Relaxed structures: P-4m2 InGaAs2(001) [zincblende (100)] on I-42d ZnSiAs2(101)

4 cells of InGaAs2(001) on 2 of ZnSiAs2(101), with [1-10] along [010]; the film is strained by +4.9% and −4.2% in the plane and −0.1% along its normal. The learned potential PET-MAD placed the film on the substrate, for up to three pairs of terminations. DFT then relaxed up to 6 Å on each side of the interface, with the rest of the substrate held and the rest of the film rigid, and the same atoms of each slab alone.

The interface (72 As, 16 Ga, 16 In, 20 Si and 20 Zn atoms), relaxed in r2SCAN+rVV10:
144
Lattice="5.5918 0 0 0 12.2522 0 0 0 61.44" pbc="T T F"
As 1.811 1.494 6.908
Zn 0.092 0.059 7.423
Zn 0.426 3.081 8.141
As 1.569 5.228 8.31
As 4.024 11.009 8.399
Si 2.779 0.737 8.923
Si 0.317 6.821 9.444
As 1.378 8.838 9.357
As 4.142 2.592 9.601
Si 2.823 4.456 10.168
Si 5.558 10.576 10.187
As 1.399 0.14 10.777
As 4.135 6.328 10.813
Zn 2.725 8.251 11.393
Zn 0.024 2.031 11.46
As 1.479 3.9 12.053
As 4.254 10.025 12.074
Zn 0 5.745 12.685
Zn 2.796 11.871 12.685
As 4.194 1.502 13.369
As 1.398 7.628 13.369
Si 2.796 3.32 13.928
Si 0 9.446 13.928
As 4.123 5.171 14.55
As 1.327 11.297 14.55
Si 0 0.895 15.172
Si 2.796 7.021 15.172
As 1.398 2.713 15.732
As 4.194 8.84 15.732
Zn 0 4.596 16.416
Zn 2.796 10.722 16.416
As 4.264 0.321 17.038
As 1.468 6.447 17.038
Zn 2.796 2.171 17.66
Zn 0 8.297 17.66
As 4.194 4.054 18.345
As 1.398 10.18 18.345
Si 2.796 5.872 18.904
Si 0 11.998 18.904
As 1.327 1.597 19.526
As 4.123 7.723 19.526
Si 0 3.447 20.148
Si 2.796 9.573 20.148
As 1.398 5.266 20.707
As 4.194 11.392 20.707
Zn 2.796 1.022 21.392
Zn 0 7.148 21.392
As 4.264 2.873 22.014
As 1.468 8.999 22.014
Zn 2.796 4.723 22.635
Zn 0 10.849 22.635
As 1.398 0.48 23.32
As 4.194 6.606 23.32
Si 0 2.298 23.879
Si 2.796 8.424 23.879
As 1.327 4.149 24.501
As 4.123 10.275 24.501
Si 0 5.999 25.123
Si 2.796 12.125 25.123
As 4.194 1.691 25.682
As 1.398 7.817 25.682
Zn 2.868 3.602 26.29
Zn 0.003 9.713 26.344
As 4.285 5.451 26.994
As 1.432 11.578 26.99
Zn 2.732 7.235 27.633
Zn 5.56 1.172 27.716
As 1.516 3.037 28.179
As 4.092 9.151 28.18
Si 0.128 4.83 28.756
Si 2.71 10.963 28.876
As 3.988 0.568 29.638
As 1.4 6.647 29.595
Si 5.505 8.529 29.935
Si 2.738 2.555 30.135
As 1.038 10.501 30.519
As 4.586 4.047 30.624
Zn 3.172 5.866 31.39
As 4.165 7.999 31.802
Zn 4.509 0.04 31.942
Ga 1.155 3.104 31.974
Ga 2.161 9.444 32.365
As 5.517 1.655 33.405
As 2.42 4.722 33.359
As 0.291 8.233 33.516
As 3.132 11.188 33.612
In 4.095 3.339 34.872
In 1.456 0.343 35.045
In 1.3 6.314 35.044
In 4.336 9.556 35.208
As 2.826 1.864 36.647
As 5.483 4.826 36.621
As 2.784 7.929 36.581
As 0.11 11.096 36.726
Ga 4.198 0.299 38.004
Ga 1.402 3.363 38.004
Ga 4.198 6.426 38.004
Ga 1.402 9.489 38.004
As 0.003 1.835 39.365
As 2.799 4.898 39.365
As 0.003 7.961 39.365
As 2.799 11.024 39.365
In 1.401 0.302 40.966
In 4.197 3.365 40.966
In 1.401 6.428 40.966
In 4.197 9.491 40.966
As 2.8 1.834 42.566
As 0.004 4.897 42.566
As 2.8 7.96 42.566
As 0.004 11.023 42.566
Ga 4.198 0.299 43.928
Ga 1.402 3.363 43.928
Ga 4.198 6.426 43.928
Ga 1.402 9.489 43.928
As 0.003 1.835 45.29
As 2.799 4.898 45.29
As 0.003 7.961 45.29
As 2.799 11.024 45.29
In 1.401 0.302 46.891
In 4.197 3.365 46.891
In 1.401 6.428 46.891
In 4.197 9.491 46.891
As 2.8 1.834 48.49
As 0.004 4.897 48.49
As 2.8 7.96 48.49
As 0.004 11.023 48.49
Ga 4.198 0.299 49.853
Ga 1.402 3.363 49.853
Ga 4.198 6.426 49.853
Ga 1.402 9.489 49.853
As 5.585 1.848 51.204
As 2.81 4.882 51.205
As 5.585 7.974 51.204
As 2.81 11.008 51.205
In 1.4 0.3 52.786
In 1.4 6.426 52.786
In 4.197 3.363 52.855
In 4.197 9.489 52.855
Ga 4.191 0.297 54.541
As 2.615 1.968 54.506
As 0.185 4.759 54.507
Ga 4.191 6.424 54.541
As 2.615 8.094 54.506
As 0.185 10.886 54.507

The strained slab of P-4m2 InGaAs2(001) [zincblende (100)] alone (32 As, 16 Ga and 16 In atoms), relaxed in r2SCAN+rVV10:
64
Lattice="5.5918 0 0 0 12.2522 0 0 0 34.56" pbc="T T F"
Ga 1.402 3.361 6.644
Ga 1.401 9.487 6.643
As 5.42 1.694 6.692
As 2.974 5.028 6.691
As 5.42 7.821 6.691
As 2.974 11.154 6.691
In 1.401 0.298 8.358
In 4.197 3.361 8.423
In 1.4 6.425 8.358
In 4.197 9.487 8.422
As 2.791 1.815 10
As 0.016 4.903 10
As 2.791 7.941 10
As 0.015 11.029 10
Ga 4.2 0.296 11.357
Ga 1.405 3.359 11.357
Ga 4.2 6.422 11.357
Ga 1.405 9.485 11.357
As 0.005 1.831 12.719
As 2.801 4.894 12.719
As 0.005 7.958 12.719
As 2.801 11.021 12.719
In 1.403 0.298 14.319
In 4.199 3.361 14.319
In 1.403 6.424 14.319
In 4.199 9.487 14.319
As 2.802 1.831 15.919
As 0.006 4.894 15.919
As 2.802 7.957 15.919
As 0.006 11.02 15.919
Ga 4.2 0.296 17.281
Ga 1.405 3.359 17.281
Ga 4.2 6.422 17.281
Ga 1.405 9.485 17.281
As 0.005 1.831 18.643
As 2.801 4.894 18.643
As 0.005 7.958 18.643
As 2.801 11.021 18.643
In 1.403 0.298 20.244
In 4.199 3.361 20.244
In 1.403 6.424 20.244
In 4.199 9.487 20.244
As 2.802 1.831 21.843
As 0.006 4.894 21.843
As 2.802 7.957 21.843
As 0.006 11.02 21.843
Ga 4.2 0.296 23.206
Ga 1.405 3.359 23.206
Ga 4.2 6.422 23.206
Ga 1.405 9.485 23.206
As 5.587 1.844 24.557
As 2.812 4.878 24.558
As 5.587 7.97 24.557
As 2.812 11.004 24.558
In 1.402 0.296 26.139
In 1.402 6.422 26.139
In 4.199 3.359 26.208
In 4.199 9.485 26.208
Ga 4.194 0.294 27.894
As 2.618 1.964 27.859
As 0.187 4.756 27.86
Ga 4.194 6.42 27.894
As 2.618 8.091 27.859
As 0.187 10.882 27.86

The interface (72 As, 16 Ga, 16 In, 20 Si and 20 Zn atoms), relaxed in r2SCAN+rVV10:
144
Lattice="5.5918 0 0 0 12.2522 0 0 0 61.44" pbc="T T F"
As 1.811 1.494 6.837
Zn 0.092 0.059 7.353
Zn 0.426 3.081 8.07
As 1.569 5.228 8.24
As 4.024 11.009 8.328
Si 2.779 0.737 8.852
As 1.378 8.838 9.286
Si 0.317 6.821 9.373
As 4.142 2.592 9.53
Si 2.823 4.456 10.098
Si 5.558 10.576 10.116
As 1.399 0.14 10.706
As 4.135 6.328 10.743
Zn 2.725 8.251 11.322
Zn 0.024 2.031 11.389
As 1.479 3.9 11.982
As 4.254 10.025 12.003
Zn 0 5.745 12.614
Zn 2.796 11.871 12.614
As 4.194 1.502 13.298
As 1.398 7.628 13.298
Si 2.796 3.32 13.857
Si 0 9.446 13.857
As 4.123 5.171 14.479
As 1.327 11.297 14.479
Si 0 0.895 15.101
Si 2.796 7.021 15.101
As 1.398 2.713 15.661
As 4.194 8.84 15.661
Zn 0 4.596 16.345
Zn 2.796 10.722 16.345
As 4.264 0.321 16.967
As 1.468 6.447 16.967
Zn 2.796 2.171 17.589
Zn 0 8.297 17.589
As 4.194 4.054 18.274
As 1.398 10.18 18.274
Si 2.796 5.872 18.833
Si 0 11.998 18.833
As 1.327 1.597 19.455
As 4.123 7.723 19.455
Si 0 3.447 20.077
Si 2.796 9.573 20.077
As 1.398 5.266 20.636
As 4.194 11.392 20.636
Zn 2.796 1.022 21.321
Zn 0 7.148 21.321
As 4.264 2.873 21.943
As 1.468 8.999 21.943
Zn 2.796 4.723 22.564
Zn 0 10.849 22.564
As 1.398 0.48 23.249
As 4.194 6.606 23.249
Si 0 2.298 23.808
Si 2.796 8.424 23.808
As 1.327 4.149 24.43
As 4.123 10.275 24.43
Si 0 5.999 25.052
Si 2.796 12.125 25.052
As 4.194 1.691 25.611
As 1.398 7.817 25.611
Zn 2.81 3.575 26.282
Zn 0.025 9.721 26.279
As 4.275 5.425 26.926
As 1.482 11.58 26.916
Zn 5.519 1.107 27.573
Zn 2.784 7.25 27.55
As 1.367 2.99 28.153
As 4.162 9.167 28.158
Si 0.033 4.822 28.769
Si 2.856 11.037 28.76
As 1.316 6.731 29.456
As 4.25 0.517 29.572
Si 5.576 8.643 29.942
Si 2.704 2.259 29.95
As 4.004 4.233 30.402
As 1.354 10.519 30.505
Zn 2.723 6.178 31.356
As 4.362 8.023 31.848
In 1.419 0.833 31.856
Zn 3.092 9.94 32.092
In 4.296 3.767 32.944
As 2.508 5.413 33.736
As 0.321 7.835 33.731
As 2.622 11.537 33.732
As 0.089 1.921 33.885
Ga 1.16 9.876 34.955
Ga 4.103 6.823 35.13
Ga 4.066 0.572 35.209
Ga 1.326 3.722 35.172
As 2.625 8.348 36.426
As 2.702 2.17 36.508
As 5.44 5.213 36.498
As 5.474 11.324 36.512
In 1.272 0.629 38.084
In 4.068 3.692 38.084
In 1.272 6.756 38.084
In 4.068 9.819 38.084
As 5.467 2.16 39.683
As 2.671 5.223 39.683
As 5.467 8.286 39.683
As 2.671 11.349 39.683
Ga 4.07 0.631 41.046
Ga 1.274 3.695 41.046
Ga 4.07 6.758 41.046
Ga 1.274 9.821 41.046
As 2.671 2.159 42.407
As 5.466 5.222 42.407
As 2.671 8.285 42.407
As 5.466 11.348 42.407
In 1.272 0.629 44.008
In 4.068 3.692 44.008
In 1.272 6.756 44.008
In 4.068 9.819 44.008
As 5.467 2.16 45.608
As 2.671 5.223 45.608
As 5.467 8.286 45.608
As 2.671 11.349 45.608
Ga 4.07 0.631 46.97
Ga 1.274 3.695 46.97
Ga 4.07 6.758 46.97
Ga 1.274 9.821 46.97
As 2.671 2.159 48.332
As 5.466 5.222 48.332
As 2.671 8.285 48.332
As 5.466 11.348 48.332
In 1.272 0.629 49.933
In 4.068 3.692 49.933
In 1.272 6.756 49.933
In 4.068 9.819 49.933
As 5.449 2.161 51.525
As 2.692 5.225 51.529
As 5.449 8.287 51.525
As 2.692 11.351 51.529
Ga 4.068 0.635 52.947
Ga 1.273 3.692 52.896
Ga 4.068 6.761 52.947
Ga 1.273 9.819 52.896
As 2.369 1.899 54.37
As 0.176 5.484 54.367
As 2.369 8.025 54.37
As 0.176 11.61 54.367
In 4.058 3.702 54.617
In 4.058 9.828 54.617

The strained slab of P-4m2 InGaAs2(001) [zincblende (100)] alone (32 As, 16 Ga and 16 In atoms), relaxed in r2SCAN+rVV10:
64
Lattice="5.5918 0 0 0 12.2522 0 0 0 34.56" pbc="T T F"
In 1.293 0.616 6.592
In 1.292 6.741 6.59
As 5.189 2.399 6.921
As 2.99 4.96 6.921
As 5.188 8.524 6.92
As 2.99 11.086 6.922
Ga 1.294 3.679 8.345
Ga 1.294 9.805 8.345
Ga 4.09 0.617 8.401
Ga 4.09 6.742 8.401
As 2.677 2.151 9.762
As 5.506 5.21 9.762
As 2.677 8.277 9.762
As 5.506 11.335 9.762
In 1.295 0.618 11.356
In 4.091 3.681 11.356
In 1.295 6.744 11.356
In 4.091 9.807 11.356
As 5.49 2.148 12.956
As 2.694 5.211 12.956
As 5.49 8.274 12.956
As 2.694 11.338 12.956
Ga 4.093 0.62 14.318
Ga 1.297 3.683 14.318
Ga 4.093 6.746 14.318
Ga 1.297 9.809 14.318
As 2.693 2.147 15.68
As 5.489 5.21 15.68
As 2.693 8.274 15.68
As 5.489 11.337 15.68
In 1.295 0.618 17.281
In 4.091 3.681 17.281
In 1.295 6.744 17.281
In 4.091 9.807 17.281
As 5.49 2.148 18.88
As 2.694 5.211 18.88
As 5.49 8.274 18.88
As 2.694 11.338 18.88
Ga 4.093 0.62 20.243
Ga 1.297 3.683 20.243
Ga 4.093 6.746 20.243
Ga 1.297 9.809 20.243
As 2.693 2.147 21.605
As 5.489 5.21 21.605
As 2.693 8.274 21.605
As 5.489 11.337 21.605
In 1.295 0.618 23.205
In 4.091 3.681 23.205
In 1.295 6.744 23.205
In 4.091 9.807 23.205
As 5.472 2.149 24.798
As 2.715 5.213 24.801
As 5.472 8.275 24.798
As 2.715 11.339 24.801
Ga 4.091 0.623 26.22
Ga 1.296 3.681 26.169
Ga 4.091 6.749 26.22
Ga 1.296 9.807 26.169
As 2.392 1.888 27.643
As 0.199 5.473 27.64
As 2.392 8.014 27.643
As 0.199 11.599 27.64
In 4.081 3.691 27.889
In 4.081 9.817 27.889
